Relaxed structures from a DFT study of these cases:
- an O vacancy with added N near the interface of amorphous SiO2 on amorphous InGaZnO4
- an O vacancy near the interface of amorphous SiO2 on amorphous InGaZnO4

They can include metastable forms and reference structures, such as a clean host or a free molecule. Learned potentials proposed many of the starting structures, and made any amorphous part.

A periodic cell (Ga20In20NO149Si35Zn20, charge +4, net moment 1 μB), relaxed in r2SCAN:
245
Lattice="11 0 0 0 11 0 0 0 26.3236" pbc="T T T"
O 6.832 4.562 0.015
Si 9.286 10.157 0.091
O 7.585 10.025 0.168
O 6.636 1.921 0.39
O 4.562 10.312 0.354
O 1.508 7.475 0.545
O 9.724 0.596 0.57
Zn 8.755 2.188 0.646
O 4.568 3.808 0.558
Zn 0.419 5.788 0.584
Ga 6.23 0.187 0.749
O 2.004 2.575 0.712
O 1.854 10.429 0.792
In 5.398 5.837 0.929
O 9.528 5.99 1.083
O 9.957 9.05 1.116
O 6.718 7.457 1.167
Ga 0.791 8.842 1.825
Zn 2.936 3.954 1.883
In 8.683 7.591 1.999
In 1.662 1.081 2.135
O 9.051 3.133 2.304
O 0.977 4.802 2.287
Zn 4.39 9.539 2.411
O 6.01 10.934 2.543
O 4.244 5.486 2.659
O 2.406 8.551 2.849
Ga 10.604 3.721 2.998
O 0.553 10.434 3.149
O 3.316 0.021 3.196
O 5.976 2.981 3.17
O 10.718 7.596 3.159
O 3.091 2.638 3.325
Zn 7.794 2.56 3.603
Zn 3.448 7.069 3.556
O 0.524 2.216 3.67
In 4.845 1.35 3.779
Ga 5.471 4.616 3.786
O 8.045 8.604 3.802
Zn 0.641 6.044 3.897
O 4.921 8.341 3.919
O 6.976 5.701 4.002
Zn 7.191 10.348 3.989
Ga 2.095 9.959 4.149
O 8.432 0.822 4.353
O 10.155 4.673 4.611
Zn 6.541 7.497 4.557
In 10.546 0.617 4.714
O 2.309 6.212 4.897
In 9.837 8.268 4.939
Ga 2.29 2.307 4.96
O 5.693 10.99 5.328
O 1.769 0.585 5.44
O 4.726 4.751 5.472
O 7.238 3.175 5.634
In 8.174 5.107 5.625
O 4.134 2.132 5.729
O 2.637 9.051 5.667
Zn 4.739 9.188 5.763
O 10.778 9.838 5.84
Ga 3.033 4.988 6.173
O 0.154 7.015 6.167
O 1.758 3.586 6.263
Zn 10.748 3.713 6.276
O 8.548 7.142 6.261
In 7.9 1.262 6.416
O 10.043 1.888 6.39
Ga 1.886 7.552 6.459
O 6.018 7.858 6.569
Ga 5.502 3.499 6.668
Ga 4.58 0.752 6.9
O 8.19 10.228 6.925
In 1.96 10.493 7.293
O 3.1 6.409 7.364
Ga 7.55 8.547 7.447
O 5.979 1.773 7.548
O 9.36 4.778 7.45
O 4.243 10.065 7.541
O 6.552 4.895 7.604
Ga 10.065 6.637 7.627
Zn 9.993 9.877 7.647
Zn 5.261 6.541 7.84
O 3.94 3.923 7.898
O 2.968 1.182 8.197
O 1.618 8.553 8.173
Zn 10.346 1.653 8.345
Ga 2.405 2.917 8.383
O 8.34 2.068 8.532
O 9.298 8.143 8.483
O 0.29 10.983 8.548
Ga 7.924 4.028 8.621
O 0.574 3.13 8.828
O 0.395 6.044 8.841
O 6.918 9.039 9.166
Ga 6.601 1.548 9.292
In 2.358 6.839 9.383
O 4.446 7.48 9.399
In 4.9 9.498 9.541
Zn 4.727 4.063 9.781
Ga 10.864 4.567 9.779
O 6.544 3.322 9.899
Zn 0.982 9.406 9.905
O 5.386 0.487 10.113
O 8.992 4.439 10.18
O 3.075 2.948 10.286
In 8.53 8.778 10.447
O 6.571 6.209 10.521
O 3.58 5.467 10.644
O 2.924 9.961 10.585
In 3.249 0.967 10.668
O 10.32 9.789 10.808
O 1.49 7.817 11.096
Ga 4.952 6.671 11.188
O 8.817 1.127 11.332
O 0.641 4.867 11.395
Ga 8.059 5.687 11.353
Ga 10.511 0.387 11.645
O 9.22 7.061 11.623
In 7.832 2.843 11.737
Zn 2.404 4.167 11.652
O 1.196 1.101 11.89
O 4.859 8.409 11.937
O 5.849 2.473 12.295
O 7.62 9.326 12.315
In 0.287 6.666 12.434
In 2.831 8.821 12.522
O 3.781 0.887 12.804
O 10.716 2.938 12.789
O 7.659 4.6 12.762
Zn 8.063 0.154 13.02
O 4.679 5.731 13.085
Ga 5.906 9.159 13.332
Si 5.242 1.419 13.385
Zn 8.6 7.965 13.36
O 10.047 10.893 13.433
O 6.152 0.062 13.495
O 2.277 6.971 13.458
O 2.48 4.352 13.653
O 10.461 8.196 13.747
In 2.023 0.922 13.844
O 10.216 5.36 13.818
O 1.431 9.912 13.823
N 10.659 3.201 13.915
Si 3.272 5.786 13.909
O 8.136 2.048 13.976
In 5.92 4.143 13.95
Si 10.848 9.687 14.203
O 6.929 7.86 14.343
O 4.243 9.248 14.384
O 5.032 2.38 14.661
Si 9.108 2.538 15.102
Zn 1.572 3.98 15.335
Si 9.689 5.399 15.33
O 6.406 5.406 15.433
O 3.496 5.833 15.519
O 1.928 2.084 15.596
Si 7.074 6.819 15.623
O 8.945 3.989 15.734
O 8.733 6.627 15.728
O 10.399 9.914 15.743
Si 4.168 9.795 15.922
O 9.84 1.484 16.047
O 0.146 5.304 16.142
O 2.861 10.806 16.054
O 5.479 10.667 16.233
O 7.959 10.808 16.631
Si 9.558 10.954 16.656
Si 2.486 1.17 16.899
O 4.633 3.932 16.938
O 6.509 7.553 16.937
Si 3.731 5.244 17.013
O 4.107 8.653 17.057
Si 6.539 0.258 17.288
O 6.378 1.879 17.333
O 2.183 4.76 17.43
O 3.77 1.67 17.707
Si 0.678 5.405 17.706
Si 5.05 2.665 17.847
Si 5.174 7.699 17.845
O 1.292 1.055 17.946
O 4.373 6.297 18.02
O 0.72 6.936 18.172
O 10.076 10.758 18.151
O 10.7 4.486 18.563
O 6.316 10.722 18.794
Si 0.076 0.727 18.974
O 10.189 2.037 19.28
O 5.694 8.241 19.271
O 5.303 3.157 19.359
O 2.606 8.084 19.625
Si 1.146 7.394 19.684
Si 10.394 3.523 19.852
Si 5.765 9.728 19.954
O 0.618 0.032 20.301
O 3.119 4.162 20.366
O 0.122 8.443 20.36
O 4.226 10.002 20.398
O 1.218 6.02 20.518
Si 4.687 3.906 20.651
O 9.112 4.043 20.688
O 0.699 3.486 20.783
O 5.332 5.373 20.9
Si 3.295 8.79 20.93
Si 1.774 4.627 21.115
Si 0.603 9.729 21.26
O 6.617 9.828 21.308
O 4.059 7.63 21.762
O 2.097 9.423 21.808
O 4.876 3.012 21.977
Si 5.051 6.407 22.119
Si 8.768 3.971 22.277
O 7.446 3.089 22.518
O 6.482 7.032 22.48
O 10.673 9.987 22.525
O 1.959 4.823 22.688
Si 6.638 10.412 22.846
O 5.96 0.876 22.909
O 8.55 5.453 22.944
O 8.901 8.109 22.875
Si 6.019 2.475 22.99
O 10.077 3.403 23.029
O 8.213 10.661 23.148
Si 7.89 6.911 23.22
O 4.417 5.553 23.377
Si 9.383 9.586 23.378
Si 2.953 5.061 23.923
O 5.964 9.443 23.94
O 5.69 2.958 24.504
Si 10.502 3.426 24.594
O 0.669 2.325 24.792
O 2.924 3.662 24.761
O 2.407 6.314 24.802
O 7.632 6.926 24.839
O 9.731 9.606 24.956
O 2.793 9.085 25.128
O 2.932 0.918 25.208
O 10.862 4.916 25.191
Si 2.165 2.37 25.416
O 9.076 3.175 25.373
In 8.682 5.276 25.702
In 6.257 8.417 25.651
Si 2.736 7.573 25.763
Si 3.02 10.469 25.968
Si 5.872 3.248 26.079
O 4.299 7.351 26.28

A periodic cell (Ga20In20NO149Si35Zn20, charge +2, net moment 1 μB), relaxed in r2SCAN:
245
Lattice="11 0 0 0 11 0 0 0 26.3236" pbc="T T T"
O 6.875 4.574 0.045
O 7.631 10.014 0.135
Si 9.333 10.136 0.061
O 4.652 10.302 0.285
O 6.688 1.927 0.382
O 9.76 0.586 0.51
Zn 8.817 2.182 0.635
O 4.618 3.81 0.594
Zn 0.465 5.784 0.613
O 1.556 7.471 0.563
Ga 6.284 0.186 0.729
O 2.088 2.538 0.749
O 1.968 10.421 0.83
In 5.447 5.844 0.989
O 9.57 6.008 1.073
O 10.021 9.052 1.098
O 6.746 7.479 1.165
Zn 3.008 3.929 1.94
Ga 0.883 8.803 1.875
In 8.726 7.608 1.973
In 1.812 1.042 2.197
O 9.135 3.165 2.267
O 1.069 4.779 2.277
Zn 4.528 9.492 2.511
O 6.08 10.894 2.512
O 4.312 5.464 2.714
O 2.576 8.517 2.855
Ga 10.721 3.659 2.98
O 10.859 7.569 3.131
O 6.058 2.929 3.2
O 0.664 10.357 3.179
O 3.443 10.982 3.281
O 3.203 2.602 3.388
Zn 7.884 2.494 3.526
O 0.605 2.146 3.618
Zn 3.604 7.068 3.687
Ga 5.549 4.569 3.821
O 8.161 8.599 3.751
In 4.984 1.288 3.91
Zn 0.755 6.012 3.924
Zn 7.338 10.331 3.925
O 7.027 5.682 3.96
O 5.082 8.329 4.051
Ga 2.202 9.897 4.179
O 8.559 0.831 4.297
O 10.309 4.607 4.588
Zn 6.738 7.474 4.721
In 10.634 0.594 4.751
O 2.409 6.184 4.946
In 9.944 8.256 4.902
Ga 2.424 2.264 5.033
O 6.032 10.992 5.297
O 1.809 0.564 5.452
O 4.802 4.683 5.506
In 8.345 5.019 5.469
O 7.28 3.186 5.679
O 2.725 9.011 5.703
O 4.202 2.015 5.826
Zn 4.904 9.337 5.825
O 10.84 9.806 5.882
O 8.607 7.038 6.022
O 0.215 6.996 6.149
Ga 3.127 4.966 6.239
O 1.835 3.57 6.269
In 7.861 1.223 6.387
O 10.079 1.883 6.359
Zn 10.829 3.685 6.351
Ga 1.936 7.529 6.52
O 6.095 7.906 6.685
Ga 5.63 3.529 6.764
O 8.296 10.25 6.934
Ga 4.503 0.954 7.334
In 1.985 10.457 7.28
O 9.371 4.759 7.395
O 3.145 6.388 7.435
Ga 10.019 6.608 7.546
Ga 7.499 8.718 7.572
O 4.273 10.161 7.558
O 6.067 1.825 7.693
Zn 10.036 9.807 7.721
O 6.538 4.918 7.763
O 3.974 3.887 7.91
Zn 5.303 6.57 7.942
O 1.637 8.557 8.193
O 2.865 1.23 8.281
Zn 10.379 1.647 8.309
Ga 2.382 3.011 8.426
O 9.126 8.044 8.414
O 8.436 2.097 8.506
O 0.333 10.988 8.518
Ga 7.979 4.012 8.649
O 0.549 3.215 8.746
O 0.381 6.111 8.776
O 6.9 9.345 9.227
O 4.46 7.567 9.43
Ga 6.85 1.487 9.529
In 2.356 6.868 9.456
In 4.857 9.589 9.656
Zn 4.825 3.96 9.819
Ga 10.895 4.647 9.77
O 5.288 0.627 10.046
O 6.668 3.332 10.002
Zn 0.936 9.485 9.954
O 9.043 4.545 10.156
O 3.054 3.019 10.276
In 8.349 8.63 10.518
O 3.763 5.478 10.615
O 6.738 6.624 10.632
O 10.088 9.8 10.552
O 2.901 10.008 10.6
In 3.094 1.025 10.666
O 8.368 1.046 11.108
O 1.471 7.924 11.108
O 0.844 5.052 11.249
Ga 5.001 6.753 11.228
Ga 10.205 0.404 11.411
Ga 8.089 5.682 11.37
O 0.953 1.012 11.512
Zn 2.534 4.276 11.657
O 9.248 7.055 11.691
In 7.862 2.859 11.985
O 4.779 8.479 11.958
O 5.732 2.578 12.34
In 0.309 6.717 12.432
O 7.519 9.295 12.398
O 10.19 2.863 12.516
In 2.767 8.954 12.599
O 3.495 1.119 12.796
O 7.567 4.704 12.803
Zn 7.832 0.142 13.002
O 4.668 5.834 13.144
O 9.876 10.884 13.22
O 5.872 0.091 13.351
Si 5.02 1.5 13.366
Zn 8.564 7.951 13.434
Ga 5.805 9.157 13.391
O 2.264 7.062 13.473
In 1.534 1.231 13.581
O 2.51 4.435 13.607
N 10.635 2.576 13.727
O 10.445 8.261 13.685
O 10.482 5.374 13.811
O 1.309 10.118 13.759
O 8.008 1.912 13.989
In 5.816 4.156 14.014
Si 3.247 5.878 13.959
Si 10.737 9.781 14.085
O 6.855 7.858 14.389
O 4.141 9.25 14.422
O 4.928 2.391 14.701
Zn 1.063 3.912 14.77
Si 9.239 2.423 14.878
Si 9.726 5.34 15.213
O 8.975 3.916 15.438
O 1.837 2.121 15.513
O 6.367 5.388 15.491
O 3.431 5.917 15.565
O 8.732 6.566 15.57
Si 7.069 6.786 15.627
O 10.219 9.962 15.607
Si 4.082 9.829 15.959
O 9.743 1.477 16.073
O 0.104 5.201 16.163
O 5.408 10.716 16.185
O 2.759 10.756 16.17
Si 9.466 10.964 16.631
O 7.871 10.788 16.69
Si 2.383 1.224 16.798
O 4.579 3.978 16.925
Si 3.663 5.282 17.04
O 6.599 7.519 16.985
O 4.174 8.658 17.07
Si 6.446 0.291 17.273
O 6.296 1.905 17.33
O 3.669 1.713 17.636
O 2.189 4.861 17.62
Si 0.638 5.321 17.709
Si 4.949 2.684 17.801
Si 5.229 7.684 17.841
O 1.209 1.153 17.899
O 4.417 6.302 18.025
O 10.073 10.704 18.09
O 0.523 6.851 18.214
O 10.687 4.359 18.568
O 6.179 10.753 18.78
Si 0.054 0.687 18.919
O 5.196 3.129 19.339
O 5.721 8.236 19.282
O 10.128 1.933 19.374
O 2.493 7.989 19.606
Si 1.02 7.315 19.689
Si 10.388 3.437 19.868
Si 5.688 9.732 19.934
O 0.652 10.942 20.208
O 0.022 8.388 20.371
O 4.131 9.928 20.358
O 3.106 4.206 20.474
O 1.107 5.978 20.589
Si 4.673 3.887 20.653
O 9.122 4.007 20.712
O 0.7 3.415 20.802
O 5.379 5.332 20.889
Si 3.218 8.703 20.883
Si 1.717 4.6 21.165
Si 0.56 9.684 21.213
O 6.528 9.885 21.298
O 4.029 7.566 21.706
O 2.035 9.327 21.793
O 4.91 2.989 21.975
Si 5.041 6.37 22.086
Si 8.785 3.95 22.296
O 6.459 7.012 22.487
O 10.626 10.012 22.465
O 7.48 3.047 22.557
O 1.882 4.783 22.75
Si 6.598 10.406 22.849
O 8.886 8.091 22.85
O 5.944 0.875 23
Si 6.033 2.475 23.017
O 10.109 3.413 23.05
O 8.538 5.435 22.953
O 8.18 10.63 23.142
Si 7.874 6.897 23.215
O 4.386 5.516 23.332
Si 9.367 9.572 23.347
Si 2.938 5.045 23.93
O 5.941 9.402 23.919
O 5.712 3.002 24.522
Si 10.542 3.441 24.611
O 0.701 2.337 24.839
O 2.953 3.659 24.792
O 2.43 6.314 24.809
O 7.636 6.928 24.837
O 9.756 9.582 24.916
O 2.833 9.074 25.138
O 2.963 0.907 25.203
O 10.9 4.93 25.206
O 9.108 3.195 25.376
Si 2.206 2.359 25.45
In 8.713 5.292 25.701
In 6.25 8.427 25.657
Si 2.776 7.564 25.776
Si 3.092 10.46 25.97
Si 5.914 3.262 26.101
O 4.336 7.323 26.283

A periodic cell (Ga20In20NO149Si35Zn20, charge -1), relaxed in r2SCAN:
245
Lattice="11 0 0 0 11 0 0 0 26.3236" pbc="T T T"
O 4.781 10.293 0.035
Si 9.331 10.062 0.112
O 7.638 9.956 0.17
O 9.773 0.538 0.437
O 6.739 1.878 0.398
O 1.549 7.466 0.524
Zn 8.852 2.135 0.637
O 4.656 3.731 0.566
Zn 0.452 5.765 0.625
Ga 6.3 0.145 0.743
O 2.172 2.507 0.735
O 2.134 10.449 0.808
In 5.411 5.781 0.935
O 9.545 6.014 1
O 6.654 7.451 1.153
O 10.007 9.016 1.177
In 8.641 7.556 1.929
Ga 0.919 8.68 1.943
Zn 2.983 3.875 2.007
In 1.901 0.992 2.209
O 9.033 3.21 2.215
O 1.05 4.712 2.222
O 6.075 10.759 2.497
O 4.299 5.379 2.67
Zn 4.64 9.354 2.739
O 2.712 8.436 2.836
Ga 10.682 3.583 2.897
O 10.942 7.442 3.102
O 0.745 10.224 3.138
O 6.004 2.814 3.161
O 0.432 1.975 3.33
O 3.523 10.909 3.318
O 3.126 2.515 3.449
Zn 7.862 2.464 3.53
Zn 3.659 6.968 3.748
O 8.174 8.551 3.682
Ga 5.562 4.487 3.778
O 7.026 5.602 3.887
Zn 7.402 10.278 3.917
In 5.036 1.184 4.018
Zn 0.765 5.875 3.98
Ga 2.255 9.838 4.168
O 8.567 0.803 4.284
O 5.148 8.169 4.252
O 10.357 4.477 4.533
In 10.656 0.586 4.704
In 9.954 8.16 4.82
O 2.426 6.111 4.936
Zn 6.836 7.383 4.878
Ga 2.562 2.201 5.192
O 6.119 10.842 5.284
O 1.78 0.533 5.397
O 4.772 4.568 5.433
In 8.4 4.923 5.383
O 7.304 3.12 5.57
O 2.716 8.979 5.692
O 8.57 6.942 5.832
O 10.68 9.788 5.776
O 4.273 1.892 5.912
Zn 5.004 9.278 5.988
O 0.197 6.928 6.082
O 1.865 3.557 6.267
Ga 3.172 4.968 6.303
In 7.976 1.241 6.425
O 10.144 1.8 6.381
Zn 10.87 3.6 6.425
Ga 1.909 7.501 6.492
Ga 5.635 3.489 6.724
O 6.213 7.939 6.96
O 9.436 4.748 7.278
In 2.001 10.45 7.277
O 3.063 6.394 7.444
O 8.249 10.43 7.388
Ga 10.044 6.568 7.537
O 6.135 1.812 7.614
O 6.586 4.907 7.622
O 4.237 10.137 7.596
Ga 4.496 0.958 7.658
Zn 10.11 9.737 7.656
O 4.003 3.9 7.874
Ga 7.538 8.809 7.901
O 1.518 8.563 8.082
O 2.73 1.27 8.161
Zn 5.597 6.608 8.331
O 9.228 8.064 8.271
Zn 10.344 1.605 8.51
O 8.474 2.219 8.465
Ga 2.39 3.033 8.459
O 0.332 10.946 8.511
Ga 7.95 4.043 8.595
O 0.542 3.234 8.73
O 0.384 6.075 8.78
Ga 6.768 1.524 9.436
In 2.236 7.019 9.399
O 4.326 7.662 9.484
O 6.882 9.168 9.601
O 5.001 0.737 9.685
Ga 10.746 4.617 9.714
Zn 4.827 4.172 9.823
In 4.782 9.624 9.766
O 6.603 3.35 9.915
O 8.916 4.991 9.87
O 3.17 3.078 10.215
Zn 0.886 9.858 10.171
O 6.236 6.12 10.396
O 3.424 5.607 10.583
O 2.86 10.141 10.756
O 7.576 0.766 10.89
In 8.385 9.79 10.92
O 10.28 10.602 10.938
In 3.193 1.162 10.986
O 1.312 8.089 11.069
O 9.736 2.657 11.249
Ga 7.896 5.887 11.185
O 0.532 5.013 11.335
Ga 4.739 6.753 11.306
Zn 2.341 4.253 11.517
O 8.962 7.312 11.643
O 1.34 1.661 11.79
In 7.736 2.712 11.824
O 4.721 8.513 12.037
Ga 10.58 1.156 12.106
O 5.67 2.522 12.347
In 0.108 6.94 12.329
Zn 10.58 3.89 12.639
O 7.565 4.703 12.568
In 2.661 8.973 12.722
O 7.479 9.456 12.763
O 3.567 1.136 13.098
O 4.575 5.775 13.077
O 2.478 4.219 13.447
O 2.182 6.91 13.372
O 9.75 10.916 13.441
Zn 8.466 7.915 13.497
Ga 5.719 9.185 13.519
Si 5.08 1.557 13.552
O 10.219 5.548 13.642
O 5.87 0.131 13.671
Zn 7.822 0.191 13.724
O 1.274 10.165 13.711
N 10.789 2.398 13.817
O 10.36 8.333 13.752
In 5.939 4.238 13.885
Si 3.117 5.673 13.881
In 1.86 2.105 13.976
O 8.109 2.104 13.978
Si 10.76 9.849 14.16
O 6.662 7.769 14.419
O 4.05 9.21 14.52
O 5.105 2.554 14.797
Si 9.464 2.476 14.857
Si 9.755 5.439 15.181
O 9.162 3.97 15.46
O 6.322 5.308 15.541
O 3.407 5.675 15.482
O 8.641 6.6 15.479
Si 6.999 6.726 15.637
O 10.386 9.997 15.751
O 2.163 2.088 15.973
O 0.04 5.67 16.129
Si 4.031 9.708 16.079
O 9.663 1.527 16.167
O 5.365 10.596 16.286
O 2.728 10.555 16.494
O 7.882 10.723 16.492
Si 9.489 10.998 16.642
Si 3.588 5.123 17
Si 2.474 1.05 17.123
O 4.411 3.758 17.071
O 6.623 7.416 17.051
O 4.185 8.481 17.111
Si 6.504 0.178 17.247
O 6.319 1.78 17.395
O 2.094 4.935 17.629
Si 0.582 5.503 17.623
Si 4.971 2.532 17.929
Si 5.231 7.514 17.872
O 3.791 1.429 18.02
O 4.426 6.126 17.971
O 1.258 0.977 18.196
O 9.912 10.785 18.183
O 0.578 6.993 18.276
O 10.592 4.556 18.503
O 6.441 10.543 18.741
Si 10.921 0.726 19.031
O 10.07 2.078 19.307
O 5.705 8.082 19.329
O 5.372 3.093 19.41
O 2.605 8.11 19.612
Si 1.159 7.381 19.715
Si 10.346 3.587 19.769
Si 5.853 9.605 19.906
O 0.301 0.035 20.439
O 3.13 4.002 20.429
O 4.334 9.971 20.364
O 0.163 8.396 20.487
O 1.353 6.033 20.577
O 0.661 3.521 20.698
Si 4.713 3.845 20.658
O 9.124 4.127 20.716
O 5.266 5.359 20.867
Si 3.328 8.822 20.881
Si 1.789 4.577 21.093
Si 0.604 9.727 21.317
O 6.725 9.754 21.254
O 2.168 9.568 21.726
O 4.051 7.653 21.762
O 4.973 3.003 22.017
Si 5.022 6.399 22.079
Si 8.832 3.954 22.297
O 6.493 6.947 22.423
O 7.55 3.012 22.538
O 1.945 4.713 22.689
O 10.808 9.829 22.698
Si 6.742 10.342 22.782
O 6.067 0.813 22.862
O 8.909 8.023 22.857
Si 6.111 2.412 22.992
O 10.164 3.408 23.027
O 8.541 5.392 23.053
O 8.319 10.587 23.115
Si 7.857 6.872 23.241
O 4.393 5.556 23.342
Si 9.434 9.467 23.417
O 6.077 9.339 23.838
Si 2.936 5.058 23.902
O 5.78 2.866 24.515
Si 10.583 3.42 24.6
O 2.372 6.349 24.718
O 0.759 2.338 24.826
O 2.981 3.697 24.795
O 7.579 6.919 24.846
O 9.72 9.415 24.997
O 3.02 0.926 25.123
O 2.844 9.079 25.087
O 10.919 4.913 25.189
Si 2.268 2.366 25.442
O 9.154 3.147 25.356
In 8.714 5.251 25.641
Si 2.754 7.568 25.721
In 6.181 8.448 25.656
Si 3.176 10.476 25.897
Si 5.958 3.193 26.09
O 4.307 7.266 26.201
O 6.885 4.536 26.304

A periodic cell (Ga20In20NO149Si35Zn20, net moment 1 μB), relaxed in r2SCAN:
245
Lattice="11 0 0 0 11 0 0 0 26.3236" pbc="T T T"
O 6.872 4.552 0.006
Si 9.315 10.093 0.113
O 4.736 10.297 0.106
O 7.621 9.976 0.178
O 6.711 1.899 0.404
O 9.752 0.565 0.465
O 1.55 7.477 0.534
Zn 8.828 2.163 0.636
O 4.636 3.761 0.582
Zn 0.45 5.788 0.602
Ga 6.279 0.164 0.743
O 2.156 2.508 0.749
O 2.078 10.429 0.829
In 5.41 5.806 0.949
O 9.547 6.031 1.015
O 6.652 7.477 1.17
O 10.003 9.046 1.176
In 8.645 7.584 1.926
Ga 0.927 8.741 1.909
Zn 3.006 3.887 1.991
In 1.895 1.012 2.219
O 9.048 3.243 2.212
O 1.068 4.741 2.211
O 6.072 10.798 2.509
O 4.314 5.413 2.696
Zn 4.628 9.392 2.704
O 2.714 8.469 2.842
Ga 10.694 3.626 2.89
O 10.961 7.496 3.1
O 6.016 2.855 3.179
O 0.741 10.263 3.159
O 3.518 10.942 3.334
O 0.46 2.033 3.359
Zn 7.873 2.5 3.516
O 3.155 2.55 3.459
O 8.173 8.56 3.698
Ga 5.572 4.523 3.802
Zn 3.673 7.006 3.753
O 7.032 5.644 3.928
Zn 0.811 5.926 3.909
Zn 7.414 10.301 3.89
In 5.045 1.217 4.02
Ga 2.257 9.851 4.166
O 8.569 0.833 4.263
O 5.145 8.232 4.254
O 10.371 4.553 4.521
In 10.655 0.619 4.687
In 9.971 8.188 4.817
O 2.428 6.151 4.942
Zn 6.837 7.417 4.884
Ga 2.58 2.227 5.189
O 6.162 10.897 5.297
O 1.776 0.578 5.417
In 8.408 4.963 5.408
O 4.786 4.599 5.464
O 7.307 3.164 5.589
O 2.683 9.018 5.718
O 10.622 9.841 5.785
O 4.283 1.907 5.94
O 8.6 6.982 5.888
Zn 5.028 9.321 5.973
O 0.202 7.003 6.13
O 10.117 1.894 6.318
O 1.89 3.573 6.295
Zn 10.893 3.684 6.341
Ga 3.176 5.002 6.292
In 7.934 1.253 6.384
Ga 1.904 7.542 6.525
Ga 5.654 3.521 6.754
O 6.218 7.944 6.928
O 9.462 4.778 7.307
In 2.048 10.506 7.267
O 8.215 10.493 7.437
O 3.02 6.401 7.454
Ga 10.026 6.627 7.548
O 4.269 10.164 7.587
Ga 4.559 0.98 7.684
O 6.176 1.854 7.65
O 6.623 4.924 7.662
Zn 10.082 9.833 7.665
Ga 7.539 8.832 7.844
O 4.032 3.929 7.911
O 1.58 8.631 8.181
O 2.803 1.284 8.264
Zn 10.398 1.683 8.325
O 9.228 8.132 8.318
O 0.368 0.031 8.441
Zn 5.681 6.621 8.373
O 8.52 2.211 8.503
Ga 2.418 3.066 8.456
Ga 7.99 4.035 8.606
O 0.579 3.269 8.748
O 0.367 6.152 8.82
In 2.292 6.965 9.413
Ga 6.879 1.468 9.493
O 4.357 7.642 9.481
O 6.855 9.11 9.552
O 5.105 0.706 9.714
Ga 10.787 4.659 9.715
Zn 4.862 4.127 9.848
In 4.787 9.61 9.76
O 6.654 3.323 9.934
O 8.946 4.935 9.936
Zn 0.96 9.654 9.96
O 3.147 3.079 10.254
O 6.285 6.144 10.412
O 3.502 5.581 10.584
O 2.862 10.115 10.717
O 10.279 10.299 10.715
In 3.142 1.137 10.878
In 8.409 9.462 10.852
O 7.759 0.727 10.982
O 1.393 8.029 11.097
Ga 7.927 5.893 11.209
O 0.579 4.989 11.347
Ga 4.781 6.762 11.324
O 9.807 2.629 11.364
Ga 10.491 0.919 11.601
Zn 2.441 4.284 11.589
O 8.98 7.339 11.641
O 1.237 1.458 11.809
In 7.776 2.817 11.812
O 4.761 8.537 12.029
O 5.715 2.557 12.32
In 0.17 6.918 12.362
O 7.556 4.756 12.609
Zn 10.786 3.81 12.686
In 2.695 8.99 12.712
O 7.54 9.427 12.747
O 3.601 1.12 12.969
O 4.556 5.817 13.094
O 9.898 0.113 13.242
Zn 7.858 0.291 13.272
O 2.174 6.987 13.439
Si 5.095 1.566 13.486
O 2.419 4.292 13.479
Ga 5.743 9.232 13.527
O 5.912 0.152 13.583
O 10.236 5.534 13.633
Zn 8.504 7.922 13.573
O 10.407 8.466 13.635
O 1.332 10.287 13.782
In 1.764 1.546 13.94
O 8.166 2.12 13.935
In 5.882 4.261 13.892
Si 3.091 5.712 13.913
N 10.863 2.567 14.127
Si 10.757 9.978 14.071
O 6.626 7.834 14.459
O 4.036 9.271 14.494
O 5.101 2.534 14.753
Si 9.35 2.535 14.973
Si 9.739 5.474 15.166
O 8.641 6.681 15.379
O 9.062 4.045 15.491
O 6.349 5.329 15.523
O 3.422 5.731 15.504
Si 6.985 6.761 15.637
O 10.257 10.139 15.611
O 2.193 1.945 15.865
O -0.001 5.676 16.141
Si 4.026 9.693 16.082
O 9.5 1.587 16.268
O 5.324 10.632 16.27
O 2.703 10.474 16.567
O 7.826 10.676 16.605
Si 9.403 0.022 16.662
O 4.378 3.761 17.036
Si 3.575 5.143 17.01
Si 2.471 1.008 17.114
O 6.665 7.378 17.095
O 4.238 8.437 17.061
Si 6.44 0.193 17.276
O 6.293 1.803 17.386
O 2.074 4.953 17.619
Si 0.551 5.49 17.636
Si 4.942 2.551 17.918
Si 5.253 7.494 17.891
O 3.772 1.435 18.001
O 4.434 6.112 17.998
O 9.965 10.746 18.144
O 1.237 1.045 18.158
O 0.511 6.972 18.299
O 10.586 4.501 18.491
O 6.313 10.589 18.776
Si 10.931 0.715 19.015
O 10.044 2.037 19.323
O 5.687 8.095 19.342
O 5.327 3.117 19.397
O 2.54 8.07 19.637
Si 1.084 7.361 19.743
Si 10.334 3.55 19.776
Si 5.778 9.617 19.936
O 0.357 0.012 20.397
O 3.111 4.065 20.434
O 4.253 9.94 20.39
O 0.092 8.389 20.503
O 1.251 6.014 20.61
O 0.655 3.483 20.699
Si 4.691 3.864 20.66
O 9.114 4.108 20.712
O 5.288 5.358 20.885
Si 3.267 8.778 20.909
Si 1.75 4.571 21.111
Si 0.566 9.716 21.32
O 6.653 9.777 21.28
O 4.012 7.617 21.774
O 2.109 9.5 21.774
O 4.938 3.007 22.011
Si 5.009 6.388 22.098
Si 8.807 3.959 22.293
O 7.518 3.027 22.541
O 6.46 6.971 22.462
O 1.916 4.7 22.708
O 10.738 9.894 22.673
Si 6.678 10.363 22.809
O 6.014 0.836 22.896
O 8.881 8.047 22.868
Si 6.076 2.436 22.999
O 10.139 3.414 23.03
O 8.524 5.407 23.035
O 8.254 10.602 23.145
Si 7.843 6.881 23.246
O 4.377 5.533 23.353
Si 9.39 9.498 23.42
Si 2.919 5.043 23.912
O 6.006 9.368 23.87
O 5.752 2.907 24.521
Si 10.558 3.43 24.6
O 2.365 6.335 24.739
O 0.726 2.342 24.846
O 2.96 3.683 24.807
O 7.578 6.926 24.857
O 9.705 9.454 24.997
O 2.83 9.077 25.099
O 2.981 0.913 25.152
O 10.899 4.923 25.19
O 9.125 3.166 25.356
Si 2.236 2.36 25.453
In 8.703 5.267 25.656
Si 2.751 7.564 25.725
In 6.178 8.453 25.662
Si 3.141 10.466 25.923
Si 5.935 3.219 26.097
O 4.305 7.275 26.208
